Relaxed surfaces of Au2AgSi3Ge2P6 (I-42m)

Miller indices refer to the conventional cell with roughly a = 10.1 Å, c = 10.3 Å. A slab's termination, or an adsorbate's site, needn't be the most stable one. Unless it was free, the lattice is the bulk crystal's, which may come from another functional.

A (110) slab (4 Ag, 8 Au, 8 Ge, 24 P and 12 Si atoms), relaxed in r2SCAN with the first 23 atoms held:
56
Lattice="8.815 0 0 -2.7781 8.3658 0 0 0 27.2405" pbc="T T F"
P 6.637 6.291 10.823
P 3.879 8.282 10.823
Ge 1.266 1.754 11.367
P 3.811 5.281 12.497
Si 4.476 3.131 12.551
P 6.736 3.142 12.647
Si 1.561 5.235 12.551
P 0.859 7.383 12.647
Au 7.634 0.852 12.892
Au -1.598 7.514 12.892
Ag 1.184 1.64 14.348
P 3.728 2.002 14.348
P 0.725 4.168 14.348
Ge 7.188 4.867 14.348
Ag 4.853 6.726 14.348
Ge 2.354 8.356 14.348
Au 7.634 0.852 15.804
Au -1.598 7.514 15.804
P 6.736 3.142 16.049
P 0.859 7.383 16.049
Si 4.476 3.131 16.146
Si 1.561 5.235 16.146
P 3.811 5.281 16.199
P 6.521 0.245 7.025
P -1.823 6.266 7.025
Ge 4.302 1.034 7.399
Ge -0.374 4.409 7.399
Ag 4.471 6.195 7.53
Ag 1.947 2.698 7.623
Au 4.361 3.513 8.718
Au 1.959 5.246 8.718
Si 7.315 1.025 8.908
P 6.781 3.231 8.859
Si -1.333 7.266 8.908
P 0.929 7.454 8.859
P 0.75 1.04 9.055
Ge 4.291 5.947 10.231
P 3.636 2.105 10.741
P 0.852 4.114 10.741
Si 4.413 0 10.779
Si -1.391 4.189 10.779
Ge 1.16 1.607 17.448
P 3.523 2.064 17.883
P 0.849 3.994 17.883
P 6.665 6.291 17.912
P 3.87 8.308 17.912
Si 7.428 4.153 17.983
Si 1.6 8.358 17.983
Ge 4.26 5.904 18.543
Au 4.738 3.262 19.448
Au 1.603 5.525 19.448
Si 7.438 1.233 19.551
Si -1.173 7.447 19.551
P 0.783 1.085 19.913
P 6.984 3.358 20.057
P 0.986 7.686 20.057

A (100) slab (6 Ag, 12 Au, 12 Ge, 36 P and 18 Si atoms), relaxed in r2SCAN:
84
Lattice="10.109 0 0 0 10.3165 0 0 0 30.5005" pbc="T T F"
Si 5.055 0 7.434
Ge 8.317 1.862 7.742
Ge 1.792 8.455 7.742
Au 0 0 8.005
P 1.615 1.574 8.779
P 8.494 8.742 8.779
P 6.265 1.282 8.865
P 8.78 3.847 8.878
P 1.329 6.47 8.878
P 3.844 9.035 8.865
Si 0.062 2.602 10.087
Si 10.047 7.715 10.087
Si 2.535 0.048 10.171
Si 7.574 10.269 10.171
Ag 5.097 3.104 10.326
Ag 5.012 7.212 10.326
Au 7.202 4.884 10.44
Au 2.907 5.433 10.44
P 3.751 1.347 11.543
P 8.883 1.297 11.49
P 1.348 3.836 11.485
P 8.761 6.48 11.485
P 1.226 9.02 11.49
P 6.358 8.97 11.543
Ge 7.265 2.922 12.298
Au 5.055 5.158 12.263
Ge 2.844 7.394 12.298
Si 0 5.158 12.711
Si 5.055 0 12.77
Ge 2.105 2.181 13.127
Ge 8.004 8.136 13.127
Au 0 0 13.17
P 3.766 3.831 13.9
P 6.343 6.486 13.9
P 6.419 1.326 13.975
P 8.816 3.807 13.956
P 1.293 6.509 13.956
P 3.69 8.99 13.975
Au 2.052 0 15.25
Au 8.057 0 15.25
Ag 0 2.023 15.25
Si 5.055 2.589 15.25
Si 2.548 5.158 15.25
Si 7.561 5.158 15.25
Si 5.055 7.727 15.25
Ag 0 8.294 15.25
P 3.69 1.326 16.526
P 1.293 3.807 16.544
P 8.816 6.509 16.544
P 6.419 8.99 16.526
P 6.343 3.831 16.6
P 3.766 6.486 16.6
Au 0 0 17.331
Ge 8.004 2.181 17.373
Ge 2.105 8.136 17.373
Si 5.055 0 17.73
Si 0 5.158 17.79
Ge 2.844 2.922 18.203
Au 5.055 5.158 18.237
Ge 7.265 7.394 18.203
P 1.226 1.297 19.011
P 6.358 1.347 18.958
P 8.761 3.836 19.015
P 1.348 6.48 19.015
P 3.751 8.97 18.958
P 8.883 9.02 19.011
Au 2.907 4.884 20.061
Au 7.202 5.433 20.061
Ag 5.012 3.104 20.175
Ag 5.097 7.212 20.175
Si 7.574 0.048 20.329
Si 2.535 10.269 20.329
Si 10.047 2.602 20.414
Si 0.062 7.715 20.414
P 3.844 1.282 21.635
P 1.329 3.847 21.622
P 8.78 6.47 21.622
P 6.265 9.035 21.635
P 8.494 1.574 21.721
P 1.615 8.742 21.721
Au 0 0 22.496
Ge 1.792 1.862 22.758
Ge 8.317 8.455 22.758
Si 5.055 0 23.067

A (110) slab (8 Ag, 16 Au, 16 Ge, 48 P and 24 Si atoms), relaxed in r2SCAN with the first 46 atoms held:
112
Lattice="10.3165 0 0 0 14.2963 0 0 0 28.6963" pbc="T T F"
Au 5.158 1.456 11.437
Au 0 5.692 11.437
Au 0 8.604 11.437
Au 5.158 12.841 11.437
Ag 3.135 0 12.892
Ag 7.181 0 12.892
P 8.963 1.851 12.892
Ge 2.995 2.981 12.892
Ge 8.154 4.167 12.892
P 3.805 5.297 12.892
Ag 2.023 7.148 12.892
Ag 8.294 7.148 12.892
P 3.805 8.999 12.892
Ge 8.154 10.129 12.892
Ge 2.995 11.315 12.892
P 8.963 12.445 12.892
Au 5.158 1.456 14.348
Au 0 5.692 14.348
Au 0 8.604 14.348
Au 5.158 12.841 14.348
P 6.489 3.525 14.593
P 1.331 3.623 14.593
P 1.331 10.673 14.593
P 6.489 10.771 14.593
P 1.354 0 14.744
Si 0 1.798 14.69
Si 5.158 5.351 14.69
P 6.512 7.148 14.744
Si 5.158 8.946 14.69
Si 0 12.499 14.69
Ge 7.321 0 15.873
Ge 2.163 7.148 15.873
P 3.827 1.701 16.417
P 8.985 5.447 16.417
P 8.985 8.849 16.417
P 3.827 12.596 16.417
P 8.985 1.701 16.516
Si 2.579 3.574 16.466
Si 7.737 3.574 16.466
P 3.827 5.447 16.516
P 3.827 8.849 16.516
Si 2.579 10.722 16.466
Si 7.737 10.722 16.466
P 8.985 12.596 16.516
Ge 2.163 0 17.06
Ge 7.321 7.148 17.06
P 6.829 3.324 7.184
P 1.671 3.825 7.184
P 1.375 7.296 7.371
P 6.533 14.148 7.371
P 6.389 10.513 7.517
P 1.231 10.932 7.517
Au 0.293 2.053 7.811
Au 5.452 5.095 7.811
Si 5.47 1.708 7.866
Si 0.312 5.44 7.866
Si 0.255 9.087 8
Si 5.414 12.357 8
Ge 2.1 0.065 8.682
Ge 7.258 7.083 8.682
Si 7.76 3.501 9.25
Si 2.602 3.647 9.25
P 3.91 8.938 9.153
P 9.068 12.507 9.153
P 3.819 1.722 9.342
P 8.978 5.426 9.342
Si 2.534 10.712 9.287
Si 7.692 10.733 9.287
P 8.953 1.602 9.364
P 3.794 5.546 9.364
P 8.893 8.803 9.384
P 3.735 12.642 9.384
Ge 2.179 7.323 9.829
Ge 7.337 14.121 9.829
P 6.521 7.18 11.033
P 1.363 14.264 11.033
Si 0.022 1.764 11.127
Si 5.18 5.384 11.127
Si 5.129 8.978 11.055
Si 10.287 12.467 11.055
P 6.502 3.538 11.152
P 1.344 3.61 11.152
P 1.349 10.677 11.219
P 6.508 10.768 11.219
P 1.294 7.207 18.214
P 6.418 10.64 18.245
P 1.26 10.804 18.245
P 6.453 14.237 18.214
Si 5.122 1.763 18.338
Si 10.281 5.385 18.338
Si 10.214 8.992 18.331
Si 5.056 12.452 18.331
P 6.589 3.505 18.394
P 1.43 3.643 18.394
Au 5.534 8.331 18.452
Au 0.376 13.114 18.452
Au 0.165 1.607 18.559
Au 5.323 5.542 18.559
Ag 3.322 7.209 19.705
Ag 8.48 14.236 19.705
Ge 8.548 2.936 19.812
Ge 3.39 4.212 19.812
Ag 2.449 0.164 19.853
Ag 7.607 6.985 19.853
P 4.085 1.99 20.267
P 9.244 5.158 20.267
P 9.239 9.086 20.362
Au 4.334 9.829 20.379
Au 9.492 11.615 20.379
P 4.08 12.359 20.362
Ge 7.224 10.372 20.481
Ge 2.066 11.072 20.481

A (101) slab (4 Ag, 8 Au, 8 Ge, 24 P and 12 Si atoms), relaxed in r2SCAN with the first 22 atoms held:
56
Lattice="8.815 0 0 3.0185 8.2821 0 0 0 27.4354" pbc="T T F"
Si 1.389 0.972 11.2
P 3.717 7.112 11.152
Si 10.273 7.19 11.21
P 3.638 0.972 11.297
P 9.524 5.068 11.277
Au 4.616 3.231 11.534
Ag 6.98 4.885 11.589
P 9.434 2.092 12.994
Au 6.977 2.37 13.005
Ge 2.114 4.052 13.013
Au 4.616 5.744 13.005
Ge 7.062 7.516 12.996
P 9.415 8.249 13.015
Ag 4.613 3.228 14.42
Au 6.977 4.883 14.475
P 3.57 0.901 14.732
P 9.434 5.028 14.712
Si 1.32 0.924 14.799
Si 10.204 7.142 14.81
P 3.638 7.057 14.858
Ge 6.948 2.29 16.024
P 6.397 6.051 16.576
P 3.909 0.783 7.258
P 9.641 4.845 7.313
P 6.604 2.973 7.422
Si 4.391 2.952 7.618
Ag 10.699 7.028 7.713
Si 7.518 4.918 7.85
Au 1.645 0.794 7.862
Ge 4.19 6.454 8.837
Si 4.335 0.006 9.328
Si 10.237 4.109 9.344
P 6.573 0.085 9.422
P 9.314 2.048 9.446
P 3.7 4.09 9.411
P 6.542 6.164 9.385
Ge 6.955 2.443 9.915
P 9.322 1.914 16.645
Si 10.155 4.003 16.592
P 3.584 4.05 16.629
Si 7.248 8.131 16.6
P 9.503 8.238 16.621
Ge 4.035 6.362 17.169
P 6.442 2.97 18.358
P 3.602 0.766 18.528
P 9.448 4.978 18.492
Si 7.187 5.102 18.496
Si 4.16 2.957 18.55
Au 10.429 7.191 18.769
Ag 4.279 8.268 19.023
Au 7.927 1.544 19.62
Ge 8.25 7.991 20.033
Ge 9.802 3.21 20.132
Au 4.495 5.604 20.22
P 6.809 6.051 20.448
P 3.341 3.555 20.526

A (211) slab (6 Ag, 12 Au, 12 Ge, 36 P and 18 Si atoms), relaxed in r2SCAN with the first 31 atoms held:
84
Lattice="8.815 0 0 0.2404 14.4418 0 0 0 27.5898" pbc="T T F"
P 6.656 7.16 11.619
P 6.522 3.526 11.732
P 6.637 10.798 11.759
Au 4.856 14.365 12.108
P 0.709 1.643 12.804
Si 7.357 5.342 12.766
P 0.792 5.408 12.79
P 0.86 8.844 12.759
Si 7.426 8.942 12.76
P 0.859 12.649 12.804
Ag 6.98 1.329 12.983
Au 7.217 12.885 12.952
P 3.717 3.476 13.717
P 3.619 7.115 13.744
P 3.811 10.748 13.713
Si 1.458 3.514 13.807
Si 1.561 10.735 13.783
Ge 2.354 14.337 13.8
Ge 1.266 7.125 14.477
Au 4.616 1.364 14.638
Ag 4.853 12.92 14.607
Si 4.407 5.307 14.83
Si 4.476 8.907 14.824
P 6.657 5.258 14.914
P 6.736 8.965 14.903
Ge 7.062 2.903 15.517
Ge 7.188 11.306 15.526
Au 7.217 14.326 15.482
P 0.859 14.333 15.759
P 0.6 3.529 15.9
P 0.725 10.698 15.872
P 4.24 14.394 7.175
P 3.754 3.601 7.484
P 3.906 10.748 7.503
Ge 1.646 2.583 7.587
Ge 1.845 11.804 7.562
Au 1.953 14.409 7.764
P 6.687 5.391 8.392
P 6.931 8.916 8.405
Si 4.484 1.74 8.488
Si 4.693 12.583 8.474
P 6.722 1.675 8.573
P 6.937 12.616 8.586
Au 4.298 5.345 9.089
Ag 4.497 8.803 9.063
Ge 7.915 7.094 9.539
Si 7.312 3.599 9.59
P 0.784 3.657 9.594
P 0.975 10.712 9.58
Si 7.495 10.689 9.623
P 0.75 14.41 9.774
Ge 7.201 14.365 10.241
Ag 1.578 6.039 10.287
Au 2.131 8.791 10.572
Si 1.473 1.807 10.707
P 3.735 1.751 10.694
Si 1.659 12.557 10.703
P 3.919 12.593 10.688
Au 4.19 7.006 11.312
Ge 4.194 4.064 11.388
Ge 4.275 10.294 11.377
Au 7.93 7.09 15.915
Au 1.399 5.659 16.782
P 3.668 1.639 16.908
Si 1.41 1.7 16.921
Si 1.583 12.497 16.921
P 3.832 12.563 16.92
P 3.771 5.357 17.017
Ag 1.328 8.507 16.97
P 3.808 8.908 17
P 6.464 3.463 17.871
P 6.591 10.717 17.911
P 6.656 14.282 18.02
Si 4.21 3.438 18.247
Ag 7.374 5.714 18.232
Au 7.235 8.444 18.187
Ge 4.898 7.171 18.272
Si 4.34 10.771 18.252
Si 7.531 1.682 18.544
Si 7.724 12.445 18.636
Ge 4.16 14.315 18.605
P 0.799 2.104 19.096
P 1.012 12.017 19.094
Au 1.464 14.28 19.486

A (112) slab (6 Ag, 12 Au, 12 Ge, 36 P and 18 Si atoms), relaxed in r2SCAN with the first 33 atoms held:
84
Lattice="8.815 0 0 0 14.2963 0 0 0 27.851" pbc="T T F"
Ge 4.531 4.167 11.497
Ge 4.531 10.129 11.497
P 2.069 7.148 11.744
P 2.178 3.525 11.851
P 2.178 10.771 11.851
Ag 3.962 0 12.285
P 7.956 1.701 12.942
Si 1.32 5.351 12.874
P 7.876 5.447 12.885
P 7.876 8.849 12.885
Si 1.32 8.946 12.874
P 7.956 12.596 12.942
Au 1.598 1.456 13.074
Au 1.598 12.841 13.074
P 4.936 3.525 13.841
P 4.936 10.771 13.841
Ge 6.461 0 13.916
Si 7.186 3.574 13.925
P 5.071 7.148 13.911
Si 7.186 10.722 13.925
Ge 7.423 7.148 14.61
Au 3.959 1.456 14.777
Au 3.959 12.841 14.777
P 1.986 5.297 15.023
Si 4.236 5.351 14.977
Si 4.236 8.946 14.977
P 1.986 8.999 15.023
Ag 1.594 0 15.566
Ge 1.512 2.981 15.679
Ge 1.512 11.315 15.679
P 7.866 0 15.927
P 7.974 3.623 16.034
P 7.974 10.673 16.034
P 4.736 0 7.328
Ge 7.069 2.659 7.607
P 4.963 3.665 7.589
P 4.963 10.632 7.589
Ge 7.069 11.638 7.607
Ag 7.127 0 7.669
P 2.076 5.425 8.526
P 2.076 8.871 8.526
Si 4.244 1.796 8.615
Si 4.244 12.501 8.615
P 1.99 1.721 8.681
P 1.99 12.576 8.681
Au 4.474 5.555 9.105
Au 4.474 8.741 9.105
Si 1.414 3.632 9.703
P 7.934 3.663 9.655
Ge 0.848 7.148 9.668
P 7.934 10.634 9.655
Si 1.414 10.665 9.703
P 8.131 0 9.869
Ge 1.673 0 10.364
Au 7.027 5.78 10.397
Au 7.027 8.516 10.397
P 4.963 1.846 10.809
Si 7.206 1.841 10.817
P 4.963 12.451 10.809
Si 7.206 12.455 10.817
Ag 4.649 7.148 11.423
Ag 0.702 7.148 16.126
Au 7.177 5.725 16.901
Au 7.177 8.571 16.901
P 4.852 1.748 17.049
P 4.852 12.548 17.049
Si 7.113 1.813 17.087
Si 7.113 12.483 17.087
P 4.813 5.392 17.186
P 4.813 8.905 17.186
P 2.087 3.567 18.053
P 2.087 10.73 18.053
P 2.06 0 18.321
Si 4.34 3.505 18.417
Au 1.453 5.816 18.409
Au 1.453 8.481 18.409
Si 4.34 10.791 18.417
Ge 3.766 7.148 18.548
Ge 4.54 0 18.721
Si 0.949 1.843 18.783
Si 0.949 12.454 18.783
P 7.681 2.266 19.242
P 7.681 12.03 19.242
Ag 7.067 0 19.771

A (001) slab (4 Ag, 8 Au, 8 Ge, 24 P and 12 Si atoms), relaxed in r2SCAN with the first 22 atoms held:
56
Lattice="10.109 0 0 0 10.109 0 0 0 24.0475" pbc="T T F"
Si 2.542 0 10.335
Si 7.567 0 10.335
Si 0 2.542 10.335
Au 5.055 2.996 10.335
Au 2.996 5.055 10.335
Au 7.113 5.055 10.335
Au 5.055 7.113 10.335
Si 0 7.567 10.335
P 8.8 1.309 11.689
P 3.765 1.359 11.667
P 1.359 3.765 11.667
P 8.75 6.344 11.667
P 6.344 8.75 11.667
P 1.309 8.8 11.689
Ag 5.055 5.055 12.358
Ge 7.162 2.947 12.498
Ge 2.947 7.162 12.498
Si 5.055 0 12.915
Si 0 5.055 12.915
Ge 2.108 2.108 13.331
Ge 8.001 8.001 13.331
Ag 0 0 13.471
Ge 8.176 1.933 7.526
Si 4.765 0.344 7.622
Si 9.765 5.344 7.622
Ge 1.896 8.213 7.578
Ag 10.092 0.017 7.843
Ge 3.609 2.533 8.169
Ge 7.576 6.501 8.169
Ag 5.053 5.056 8.441
P 6.365 1.329 8.972
P 1.51 1.487 8.99
P 8.781 3.744 8.972
P 1.281 6.327 8.959
P 8.622 8.599 8.99
P 3.782 8.828 8.959
P 3.724 3.733 13.9
P 6.376 6.385 13.9
P 6.346 1.336 14.272
P 8.773 3.764 14.272
P 1.322 6.354 14.282
P 3.755 8.787 14.282
Au 2.042 0.101 15.339
Au 0.083 2.049 15.336
Au 10.008 8.067 15.339
Au 8.06 10.026 15.336
Si 4.85 2.642 15.46
Si 2.631 4.86 15.462
Si 7.467 5.259 15.46
Si 5.249 7.478 15.462
P 3.228 1.688 16.793
P 1.681 3.233 16.791
P 5.858 4.251 16.783
P 4.245 5.864 16.783
P 8.421 6.881 16.793
P 6.876 8.428 16.791

A (111) slab (8 Ag, 16 Au, 16 Ge, 48 P and 24 Si atoms), relaxed in r2SCAN with the first 56 atoms held:
112
Lattice="14.2963 0 0 7.1482 12.551 0 0 0 24.767" pbc="T T F"
P 7.148 0.279 10.143
P 10.771 6.586 10.138
P 17.821 6.586 10.138
P 5.447 3.495 10.216
P 8.849 3.495 10.216
P 7.148 6.482 10.249
P 3.525 0.212 10.28
P 10.771 0.212 10.28
P 12.596 3.439 10.297
P 15.997 3.439 10.297
P 8.999 9.761 10.269
P 19.593 9.761 10.269
Ge 14.296 5.173 10.716
Au 12.841 7.82 10.695
Au 15.752 7.82 10.695
Ag 14.296 10.311 10.65
Ge 11.315 10.427 10.73
Ge 17.277 10.427 10.73
Si 5.351 1.362 10.958
Si 8.946 1.362 10.958
Si 3.574 4.493 10.967
Si 10.722 4.493 10.967
Si 5.351 7.625 10.976
Si 8.946 7.625 10.976
Au 1.456 1.167 11.239
Au 12.841 1.167 11.239
Ag 7.148 11.226 11.284
Ge 7.148 4.497 11.691
P 14.296 4.519 13.081
P 10.673 10.826 13.076
P 17.92 10.826 13.076
P 5.297 1.45 13.207
P 8.999 1.45 13.207
P 3.623 4.452 13.217
P 10.673 4.452 13.217
P 5.447 7.679 13.234
P 8.849 7.679 13.234
P 12.596 7.735 13.154
P 15.997 7.735 13.154
P 14.296 10.722 13.187
Ag 14.296 2 13.588
Au 8.604 12.06 13.632
Au 19.989 12.06 13.632
Ge 2.981 2.116 13.668
Ge 11.315 2.116 13.668
Ge 7.148 9.413 13.654
Si 12.499 5.601 13.896
Si 16.094 5.601 13.896
Si 10.722 8.733 13.905
Si 17.87 8.733 13.905
Si 12.499 11.865 13.913
Si 16.094 11.865 13.913
Ag 7.148 2.915 14.222
Au 5.692 5.407 14.177
Au 8.604 5.407 14.177
Ge 14.296 8.737 14.629
P 12.644 5.42 6.918
P 15.949 5.42 6.918
P 7.148 8.837 6.864
P 10.839 8.904 6.98
P 17.754 8.904 6.98
P 3.57 2.324 7.052
P 10.726 2.324 7.052
P 12.534 11.739 7.073
P 16.058 11.739 7.073
P 8.885 11.826 7.226
P 19.708 11.826 7.226
P 14.296 2.328 7.251
Ge 7.148 0.599 7.786
Au 5.758 2.779 7.897
Au 8.538 2.779 7.897
Ag 7.148 6.704 7.895
Ge 11.178 6.838 7.85
Ge 17.414 6.838 7.85
Si 3.589 0.268 7.988
Si 10.707 0.268 7.988
Si 12.459 3.416 8.018
Si 16.134 3.416 8.018
Si 8.923 9.704 7.978
Si 19.67 9.704 7.978
Ag 14.296 6.948 8.245
Au 12.875 9.621 8.223
Au 15.718 9.621 8.223
Ge 14.296 0.3 8.534
P 7.148 8.732 16.001
P 3.562 2.393 16.055
P 10.734 2.393 16.055
P 8.912 11.835 16.081
P 19.681 11.835 16.081
P 14.296 2.405 16.192
P 12.291 5.575 16.168
P 16.301 5.575 16.168
P 10.579 8.482 16.157
P 18.014 8.482 16.157
P 12.62 12.081 16.186
P 15.973 12.081 16.186
Ge 4.38 6.119 16.446
Ge 9.917 6.119 16.446
Au 5.777 3.263 16.517
Au 8.519 3.263 16.517
Ag 7.148 6.144 16.451
Au 12.523 9.755 16.502
Au 16.07 9.755 16.502
Ag 14.296 7.013 16.593
Si 3.513 0.35 17.005
Si 10.783 0.35 17.005
Si 12.478 3.454 16.957
Si 16.115 3.454 16.957
Si 8.866 9.763 16.992
Si 19.727 9.763 16.992
Ge 7.148 0.988 17.297
Ge 14.296 0.275 17.545
